Relaxed structures from a DFT study of Sc at the Σ5 (210)[001] symmetric tilt grain boundary in fcc Rh

They can include metastable forms and reference structures, such as a clean host or a free molecule. Learned potentials proposed many of the starting structures, and made any amorphous part.

A periodic cell (Rh149Sc), relaxed in r2SCAN with the first 25 atoms held:
150
Lattice="9.5015 -4.2492 0 0 8.4984 0 0 0 26.248" pbc="T T T"
Rh 6.651 -1.635 1.146
Rh 0.95 2.614 1.146
Rh 4.751 2.614 1.146
Rh 8.551 2.614 1.146
Rh 2.85 6.863 1.146
Rh 8.551 -3.368 1.787
Rh 2.85 0.881 1.787
Rh 6.651 0.881 1.787
Rh 0.95 5.13 1.787
Rh 4.751 5.13 1.787
Rh 8.551 -3.421 24.378
Rh 2.85 0.828 24.378
Rh 6.651 0.828 24.378
Rh 0.95 5.077 24.378
Rh 4.751 5.077 24.378
Rh 6.651 -1.704 25.025
Rh 0.95 2.545 25.025
Rh 4.751 2.545 25.025
Rh 8.551 2.545 25.025
Rh 2.85 6.794 25.025
Rh 0.95 0.021 26.214
Rh 4.751 0.021 26.214
Rh 8.551 0.021 26.214
Rh 2.85 4.27 26.214
Rh 6.651 4.27 26.214
Rh 4.751 -0.817 2.691
Rh 8.552 -0.817 2.69
Rh 2.85 3.433 2.691
Rh 6.651 3.432 2.691
Rh 0.95 7.681 2.691
Rh 6.651 -2.539 3.575
Rh 0.95 1.71 3.576
Rh 4.75 1.71 3.576
Rh 8.551 1.71 3.576
Rh 2.85 5.96 3.576
Rh 2.85 0.027 4.375
Rh 6.651 0.027 4.375
Rh 0.95 4.277 4.373
Rh 4.75 4.276 4.375
Rh 8.551 4.276 4.375
Rh 4.75 -1.677 5.242
Rh 8.551 -1.677 5.243
Rh 2.849 2.572 5.243
Rh 6.65 2.572 5.242
Rh 0.949 6.82 5.244
Rh 0.95 0.876 6.122
Rh 4.751 0.877 6.121
Rh 8.552 0.876 6.122
Rh 2.85 5.126 6.122
Rh 6.651 5.126 6.121
Rh 2.85 -0.812 6.908
Rh 6.651 -0.812 6.908
Rh 0.95 3.438 6.909
Rh 4.75 3.437 6.908
Rh 8.551 3.437 6.908
Rh 8.553 -2.509 7.788
Rh 2.85 1.741 7.788
Rh 6.652 1.74 7.789
Rh 0.95 5.988 7.79
Rh 4.751 5.989 7.789
Rh 0.95 0.035 8.658
Rh 4.751 0.036 8.654
Rh 8.553 0.037 8.659
Rh 2.849 4.286 8.659
Rh 6.65 4.286 8.654
Rh 6.653 -1.646 9.453
Rh 0.949 2.602 9.456
Rh 4.748 2.603 9.453
Rh 8.552 2.603 9.453
Rh 2.85 6.853 9.454
Rh 8.549 -3.372 10.34
Rh 2.852 0.877 10.339
Rh 6.651 0.876 10.337
Rh 0.949 5.132 10.348
Rh 4.75 5.125 10.337
Rh 4.749 -0.826 11.24
Rh 6.652 3.423 11.24
Rh 8.549 -0.821 11.252
Rh 2.853 3.428 11.252
Rh 0.95 7.681 11.252
Rh 6.65 -2.547 11.889
Rh 0.95 1.725 11.87
Rh 4.751 1.702 11.89
Rh 8.547 1.708 11.893
Rh 2.853 5.958 11.893
Rh 6.629 0.006 13.036
Rh 4.774 4.256 13.036
Rh 2.867 -0.02 13.083
Rh 0.951 4.232 13.104
Rh 8.536 4.228 13.082
Rh 0.95 1.625 14.239
Rh 6.645 -2.602 14.261
Rh 4.755 1.647 14.262
Rh 8.538 1.659 14.265
Rh 2.862 5.908 14.266
Rh 4.78 -0.887 14.89
Rh 8.529 -0.861 14.868
Rh 2.874 3.389 14.868
Rh 6.622 3.362 14.889
Rh 0.951 7.657 14.901
Rh 8.543 -3.441 15.796
Rh 2.857 0.808 15.796
Rh 6.645 0.831 15.816
Rh 0.95 5.102 15.798
Rh 4.756 5.08 15.816
Rh 6.673 -1.703 16.699
Rh 4.728 2.546 16.699
Rh 8.544 2.548 16.703
Sc 0.95 2.566 16.683
Rh 2.856 6.797 16.704
Rh 0.95 -0.046 17.505
Rh 4.756 -0.017 17.5
Rh 8.526 -0.005 17.503
Rh 2.876 4.244 17.503
Rh 6.646 4.233 17.5
Rh 8.536 -2.582 18.38
Rh 2.865 1.668 18.38
Rh 6.628 1.709 18.381
Rh 0.95 5.889 18.369
Rh 4.774 5.958 18.381
Rh 2.85 -0.875 19.251
Rh 6.654 -0.877 19.25
Rh 0.95 3.382 19.258
Rh 4.747 3.372 19.251
Rh 8.552 3.374 19.251
Rh 0.951 0.824 20.021
Rh 8.546 0.814 20.037
Rh 2.856 5.063 20.037
Rh 4.77 0.804 20.062
Rh 6.632 5.053 20.062
Rh 4.75 -1.735 20.929
Rh 8.554 -1.738 20.92
Rh 2.849 2.512 20.921
Rh 6.652 2.514 20.929
Rh 0.95 6.761 20.919
Rh 2.848 -0.032 21.788
Rh 6.652 -0.036 21.786
Rh 0.95 4.226 21.817
Rh 4.749 4.214 21.786
Rh 8.554 4.217 21.788
Rh 6.653 -2.601 22.591
Rh 4.749 1.649 22.592
Rh 0.95 1.656 22.582
Rh 8.55 1.652 22.586
Rh 2.853 5.901 22.586
Rh 4.751 -0.871 23.478
Rh 8.548 -0.873 23.475
Rh 2.855 3.377 23.475
Rh 6.651 3.378 23.478
Rh 0.95 7.629 23.475

A slab (Rh149Sc, net moment 5.9 μB), relaxed in r2SCAN with the first 25 atoms held:
150
Lattice="9.5015 -4.2492 0 0 8.4984 0 0 0 37.74" pbc="T T F"
Rh 8.548 -3.457 17.471
Rh 2.847 0.792 17.471
Rh 6.647 0.792 17.471
Rh 0.946 5.041 17.471
Rh 4.747 5.041 17.471
Rh 6.647 -1.758 18.122
Rh 0.947 2.491 18.122
Rh 4.747 2.491 18.122
Rh 8.548 2.491 18.122
Rh 2.847 6.74 18.122
Rh 0.947 0.028 19.313
Rh 4.747 0.028 19.313
Rh 8.548 0.028 19.313
Rh 2.847 4.278 19.313
Rh 6.647 4.278 19.313
Rh 6.647 -1.56 20.485
Rh 0.947 2.688 20.485
Rh 4.747 2.688 20.485
Rh 8.548 2.688 20.485
Rh 2.847 6.938 20.485
Rh 8.548 -3.306 21.118
Rh 2.847 0.943 21.118
Rh 6.647 0.943 21.118
Rh 0.946 5.192 21.118
Rh 4.747 5.192 21.118
Sc 0.948 4.2 6.34
Rh 2.863 -0.074 6.495
Rh 6.655 -0.079 6.493
Rh 4.736 4.17 6.493
Rh 8.529 4.174 6.495
Rh 8.509 1.624 7.243
Rh 2.884 5.875 7.242
Rh 6.644 -2.628 7.253
Rh 0.945 1.565 7.289
Rh 4.747 1.621 7.253
Rh 8.574 -0.957 7.981
Rh 4.771 -0.923 8.041
Rh 2.816 3.293 7.982
Rh 6.62 3.326 8.041
Rh 0.944 7.484 7.98
Rh 8.536 -3.463 8.922
Rh 2.855 0.786 8.922
Rh 6.647 0.775 8.919
Rh 0.946 5.029 8.884
Rh 4.743 5.025 8.919
Rh 6.632 -1.762 9.798
Rh 0.945 2.505 9.756
Rh 4.76 2.487 9.798
Rh 8.551 2.485 9.774
Rh 2.841 6.734 9.774
Rh 0.945 -0.074 10.578
Rh 4.746 -0.068 10.609
Rh 8.553 -0.071 10.585
Rh 2.839 4.178 10.586
Rh 6.646 4.181 10.608
Rh 8.55 -2.62 11.456
Rh 2.842 1.629 11.456
Rh 6.652 1.623 11.452
Rh 0.945 5.885 11.485
Rh 4.74 5.872 11.452
Rh 2.848 -0.928 12.316
Rh 6.648 -0.931 12.322
Rh 0.946 3.324 12.315
Rh 4.745 3.318 12.322
Rh 8.545 3.321 12.316
Rh 0.946 0.764 13.123
Rh 4.747 0.763 13.132
Rh 8.542 0.761 13.126
Rh 2.851 5.011 13.126
Rh 6.646 5.012 13.131
Rh 4.745 -1.78 14.019
Rh 8.547 -1.779 14.017
Rh 2.847 2.47 14.017
Rh 6.648 2.469 14.02
Rh 0.946 6.715 14.009
Rh 2.847 -0.081 14.87
Rh 6.647 -0.082 14.874
Rh 0.947 4.166 14.877
Rh 4.749 4.167 14.873
Rh 8.548 4.168 14.87
Rh 6.646 -2.647 15.672
Rh 0.946 1.601 15.67
Rh 4.747 1.602 15.672
Rh 8.547 1.602 15.671
Rh 2.847 5.851 15.671
Rh 4.746 -0.912 16.568
Rh 8.547 -0.912 16.569
Rh 2.848 3.337 16.568
Rh 6.649 3.337 16.569
Rh 0.947 7.583 16.558
Rh 4.747 -0.757 22.038
Rh 8.548 -0.757 22.038
Rh 2.847 3.493 22.038
Rh 6.648 3.492 22.038
Rh 0.947 7.742 22.037
Rh 6.648 -2.474 22.91
Rh 0.947 1.776 22.91
Rh 4.747 1.776 22.91
Rh 8.548 1.775 22.91
Rh 2.847 6.025 22.91
Rh 2.847 0.09 23.712
Rh 6.648 0.09 23.712
Rh 0.947 4.339 23.712
Rh 4.748 4.339 23.712
Rh 8.548 4.339 23.712
Rh 4.747 -1.618 24.595
Rh 8.547 -1.618 24.595
Rh 2.846 2.631 24.595
Rh 6.647 2.631 24.595
Rh 0.946 6.881 24.595
Rh 0.947 0.937 25.454
Rh 4.747 0.937 25.454
Rh 8.548 0.937 25.454
Rh 2.847 5.186 25.454
Rh 6.648 5.186 25.454
Rh 2.846 -0.752 26.27
Rh 6.647 -0.752 26.27
Rh 0.946 3.498 26.27
Rh 4.746 3.498 26.27
Rh 8.547 3.498 26.27
Rh 8.547 -2.447 27.141
Rh 2.846 1.802 27.141
Rh 6.647 1.802 27.141
Rh 0.946 6.052 27.141
Rh 4.747 6.052 27.141
Rh 0.945 0.113 27.977
Rh 4.746 0.113 27.977
Rh 8.547 0.113 27.977
Rh 2.846 4.362 27.977
Rh 6.646 4.362 27.977
Rh 6.646 -1.592 28.814
Rh 0.946 2.657 28.814
Rh 4.746 2.657 28.814
Rh 8.547 2.657 28.814
Rh 2.846 6.906 28.814
Rh 8.546 -3.331 29.726
Rh 2.845 0.918 29.726
Rh 6.646 0.918 29.726
Rh 0.945 5.168 29.726
Rh 4.745 5.168 29.726
Rh 4.746 -0.763 30.489
Rh 8.547 -0.764 30.489
Rh 2.846 3.486 30.489
Rh 6.646 3.486 30.489
Rh 0.946 7.735 30.489
Rh 6.647 -2.457 31.247
Rh 0.946 1.792 31.247
Rh 4.747 1.792 31.247
Rh 8.547 1.792 31.247
Rh 2.846 6.042 31.247

A slab (Rh149Sc, net moment 5.7 μB), relaxed in r2SCAN with the first 25 atoms held:
150
Lattice="9.5015 -4.2492 0 0 8.4984 0 0 0 37.74" pbc="T T F"
Rh 8.548 -3.457 17.471
Rh 2.847 0.792 17.471
Rh 6.647 0.792 17.471
Rh 0.946 5.041 17.471
Rh 4.747 5.041 17.471
Rh 6.647 -1.758 18.122
Rh 0.947 2.491 18.122
Rh 4.747 2.491 18.122
Rh 8.548 2.491 18.122
Rh 2.847 6.74 18.122
Rh 0.947 0.028 19.313
Rh 4.747 0.028 19.313
Rh 8.548 0.028 19.313
Rh 2.847 4.278 19.313
Rh 6.647 4.278 19.313
Rh 6.647 -1.56 20.485
Rh 0.947 2.688 20.485
Rh 4.747 2.688 20.485
Rh 8.548 2.688 20.485
Rh 2.847 6.938 20.485
Rh 8.548 -3.306 21.118
Rh 2.847 0.943 21.118
Rh 6.647 0.943 21.118
Rh 0.946 5.192 21.118
Rh 4.747 5.192 21.118
Rh 2.846 -0.076 6.494
Rh 6.646 -0.075 6.494
Rh 0.945 4.174 6.494
Rh 4.746 4.174 6.494
Rh 8.546 4.174 6.494
Rh 6.646 -2.635 7.256
Rh 0.945 1.614 7.256
Rh 4.746 1.614 7.256
Rh 8.546 1.614 7.256
Rh 2.845 5.863 7.256
Rh 4.745 -0.954 8.012
Rh 8.545 -0.954 8.012
Rh 2.845 3.295 8.012
Rh 6.645 3.295 8.012
Rh 0.944 7.544 8.012
Rh 8.546 -3.464 8.923
Rh 2.845 0.785 8.923
Rh 6.646 0.785 8.923
Rh 0.945 5.034 8.923
Rh 4.746 5.034 8.923
Rh 6.646 -1.754 9.775
Rh 0.945 2.495 9.775
Rh 4.746 2.495 9.775
Rh 8.546 2.495 9.775
Rh 2.845 6.744 9.775
Rh 0.946 -0.071 10.595
Rh 4.746 -0.071 10.595
Rh 8.547 -0.071 10.595
Rh 2.846 4.179 10.595
Rh 6.646 4.179 10.595
Rh 8.547 -2.624 11.459
Rh 2.846 1.626 11.459
Rh 6.646 1.626 11.459
Rh 0.945 5.875 11.459
Rh 4.746 5.875 11.459
Rh 2.846 -0.931 12.316
Rh 6.647 -0.931 12.316
Rh 0.946 3.318 12.316
Rh 4.747 3.318 12.316
Rh 8.547 3.318 12.316
Rh 0.946 0.76 13.127
Rh 4.746 0.76 13.127
Rh 8.547 0.76 13.127
Rh 2.846 5.009 13.127
Rh 6.647 5.01 13.127
Rh 4.747 -1.781 14.018
Rh 8.547 -1.781 14.017
Rh 2.846 2.468 14.018
Rh 6.647 2.468 14.017
Rh 0.946 6.717 14.018
Rh 2.847 -0.082 14.871
Rh 6.648 -0.082 14.872
Rh 0.947 4.167 14.872
Rh 4.748 4.167 14.871
Rh 8.548 4.167 14.872
Rh 6.647 -2.648 15.671
Rh 0.946 1.601 15.671
Rh 4.747 1.601 15.67
Rh 8.547 1.601 15.67
Rh 2.846 5.85 15.67
Rh 4.747 -0.913 16.567
Rh 8.548 -0.913 16.567
Rh 2.847 3.337 16.567
Rh 6.648 3.337 16.567
Rh 0.947 7.586 16.567
Rh 4.747 -0.756 22.035
Rh 8.548 -0.757 22.034
Rh 2.848 3.494 22.035
Rh 6.648 3.494 22.035
Rh 0.947 7.743 22.035
Rh 6.648 -2.471 22.911
Rh 0.946 1.778 22.911
Rh 4.748 1.776 22.91
Rh 8.548 1.774 22.914
Rh 2.846 6.025 22.91
Rh 2.848 0.091 23.708
Rh 6.646 0.09 23.717
Rh 0.95 4.34 23.717
Rh 4.747 4.341 23.708
Rh 8.548 4.342 23.711
Rh 4.751 -1.615 24.589
Rh 8.548 -1.615 24.599
Rh 2.843 2.634 24.589
Rh 6.646 2.634 24.592
Rh 0.947 6.884 24.592
Rh 8.548 0.941 25.442
Rh 0.943 0.941 25.453
Rh 4.751 0.935 25.46
Rh 2.844 5.185 25.46
Rh 6.651 5.19 25.453
Rh 2.847 -0.75 26.262
Rh 6.654 -0.755 26.286
Rh 0.938 3.494 26.286
Rh 4.747 3.499 26.262
Rh 8.547 3.498 26.271
Rh 2.855 1.798 27.117
Rh 6.651 1.797 27.138
Rh 0.942 6.047 27.137
Rh 4.738 6.047 27.118
Rh 8.547 -2.439 27.166
Rh 0.946 0.115 27.972
Rh 4.757 0.107 27.984
Rh 8.547 0.1 28.026
Rh 2.835 4.356 27.984
Rh 6.647 4.364 27.972
Rh 6.664 -1.597 28.849
Rh 8.547 2.63 28.817
Rh 0.929 2.652 28.849
Rh 4.723 2.67 28.796
Rh 2.869 6.919 28.796
Rh 8.547 -3.346 29.725
Rh 2.866 0.92 29.686
Rh 6.65 0.943 29.721
Rh 0.941 5.192 29.721
Rh 4.726 5.169 29.686
Rh 4.771 -0.767 30.498
Rh 2.822 3.482 30.499
Rh 6.612 3.486 30.465
Rh 0.981 7.736 30.465
Sc 8.546 -0.69 30.797
Rh 4.732 1.794 31.244
Rh 2.861 6.043 31.244
Rh 6.588 -2.521 31.281
Rh 1.005 1.729 31.281
Rh 8.548 1.976 31.304

A slab (Rh149Sc, net moment 7.6 μB), relaxed in r2SCAN with the first 25 atoms held:
150
Lattice="9.5015 -4.2492 0 0 8.4984 0 0 0 37.74" pbc="T T F"
Rh 8.548 -3.457 17.471
Rh 2.847 0.792 17.471
Rh 6.647 0.792 17.471
Rh 0.946 5.041 17.471
Rh 4.747 5.041 17.471
Rh 6.647 -1.758 18.122
Rh 0.947 2.491 18.122
Rh 4.747 2.491 18.122
Rh 8.548 2.491 18.122
Rh 2.847 6.74 18.122
Rh 0.947 0.028 19.313
Rh 4.747 0.028 19.313
Rh 8.548 0.028 19.313
Rh 2.847 4.278 19.313
Rh 6.647 4.278 19.313
Rh 6.647 -1.56 20.485
Rh 0.947 2.688 20.485
Rh 4.747 2.688 20.485
Rh 8.548 2.688 20.485
Rh 2.847 6.938 20.485
Rh 8.548 -3.306 21.118
Rh 2.847 0.943 21.118
Rh 6.647 0.943 21.118
Rh 0.946 5.192 21.118
Rh 4.747 5.192 21.118
Rh 2.845 -0.076 6.494
Rh 6.646 -0.076 6.494
Rh 0.945 4.174 6.494
Rh 4.746 4.174 6.494
Rh 8.546 4.174 6.494
Rh 6.646 -2.635 7.256
Rh 0.945 1.614 7.256
Rh 4.746 1.614 7.256
Rh 8.546 1.614 7.256
Rh 2.845 5.863 7.256
Rh 4.745 -0.954 8.012
Rh 8.545 -0.954 8.012
Rh 2.845 3.295 8.012
Rh 6.645 3.295 8.012
Rh 0.944 7.544 8.012
Rh 8.546 -3.464 8.924
Rh 2.845 0.785 8.924
Rh 6.646 0.785 8.924
Rh 0.945 5.034 8.924
Rh 4.745 5.034 8.924
Rh 6.646 -1.754 9.776
Rh 0.945 2.495 9.776
Rh 4.746 2.495 9.776
Rh 8.546 2.495 9.776
Rh 2.845 6.744 9.776
Rh 0.945 -0.071 10.595
Rh 4.746 -0.071 10.595
Rh 8.547 -0.071 10.595
Rh 2.846 4.179 10.595
Rh 6.646 4.178 10.595
Rh 8.547 -2.624 11.459
Rh 2.846 1.626 11.459
Rh 6.646 1.626 11.459
Rh 0.945 5.875 11.459
Rh 4.746 5.875 11.459
Rh 2.846 -0.932 12.316
Rh 6.647 -0.931 12.317
Rh 0.946 3.318 12.317
Rh 4.747 3.318 12.317
Rh 8.547 3.318 12.316
Rh 0.946 0.76 13.127
Rh 4.746 0.76 13.127
Rh 8.547 0.76 13.127
Rh 2.846 5.009 13.127
Rh 6.647 5.01 13.127
Rh 4.747 -1.781 14.018
Rh 8.547 -1.781 14.018
Rh 2.846 2.468 14.018
Rh 6.647 2.468 14.018
Rh 0.946 6.717 14.018
Rh 2.847 -0.082 14.872
Rh 6.648 -0.083 14.872
Rh 0.947 4.167 14.872
Rh 4.747 4.167 14.872
Rh 8.548 4.167 14.872
Rh 6.647 -2.648 15.671
Rh 0.946 1.601 15.67
Rh 4.747 1.601 15.671
Rh 8.547 1.601 15.671
Rh 2.846 5.85 15.671
Rh 4.747 -0.913 16.567
Rh 8.548 -0.912 16.568
Rh 2.847 3.337 16.567
Rh 6.648 3.337 16.567
Rh 0.947 7.586 16.567
Rh 4.747 -0.754 22.034
Rh 8.545 -0.756 22.036
Rh 2.85 3.494 22.037
Rh 6.648 3.495 22.034
Rh 0.947 7.744 22.038
Rh 6.649 -2.474 22.906
Rh 0.947 1.78 22.914
Rh 4.747 1.775 22.906
Rh 8.546 1.778 22.912
Rh 2.848 6.027 22.912
Rh 2.845 0.093 23.714
Rh 6.649 0.089 23.717
Rh 0.947 4.348 23.696
Rh 4.746 4.339 23.717
Rh 8.55 4.342 23.713
Rh 4.746 -1.615 24.587
Rh 8.547 -1.618 24.598
Rh 2.847 2.631 24.598
Rh 6.647 2.634 24.587
Rh 0.946 6.881 24.598
Rh 4.764 0.927 25.436
Rh 6.631 5.177 25.436
Rh 0.947 0.949 25.473
Rh 8.541 0.937 25.462
Rh 2.854 5.186 25.462
Rh 2.846 -0.751 26.272
Rh 6.652 -0.753 26.277
Rh 0.946 3.506 26.259
Rh 4.741 3.496 26.277
Rh 8.547 3.498 26.272
Rh 8.537 -2.458 27.136
Rh 2.856 1.791 27.136
Rh 6.624 1.832 27.131
Rh 0.946 6.013 27.141
Rh 4.77 6.082 27.131
Rh 0.945 0.097 27.981
Rh 4.752 0.119 27.981
Rh 8.536 0.121 27.993
Rh 2.857 4.37 27.992
Rh 6.641 4.368 27.981
Rh 6.674 -1.589 28.821
Rh 4.719 2.66 28.821
Rh 8.54 2.663 28.816
Rh 2.853 6.912 28.816
Sc 0.946 2.664 28.907
Rh 6.641 0.929 29.713
Rh 0.946 5.233 29.729
Rh 4.751 5.178 29.713
Rh 8.535 -3.34 29.757
Rh 2.857 0.91 29.758
Rh 4.78 -0.772 30.505
Rh 6.612 3.477 30.505
Rh 0.946 7.779 30.508
Rh 8.509 -0.732 30.553
Rh 2.884 3.516 30.551
Rh 6.63 -2.47 31.267
Rh 0.946 1.787 31.312
Rh 4.765 1.779 31.267
Rh 8.535 1.821 31.254
Rh 2.86 6.069 31.254
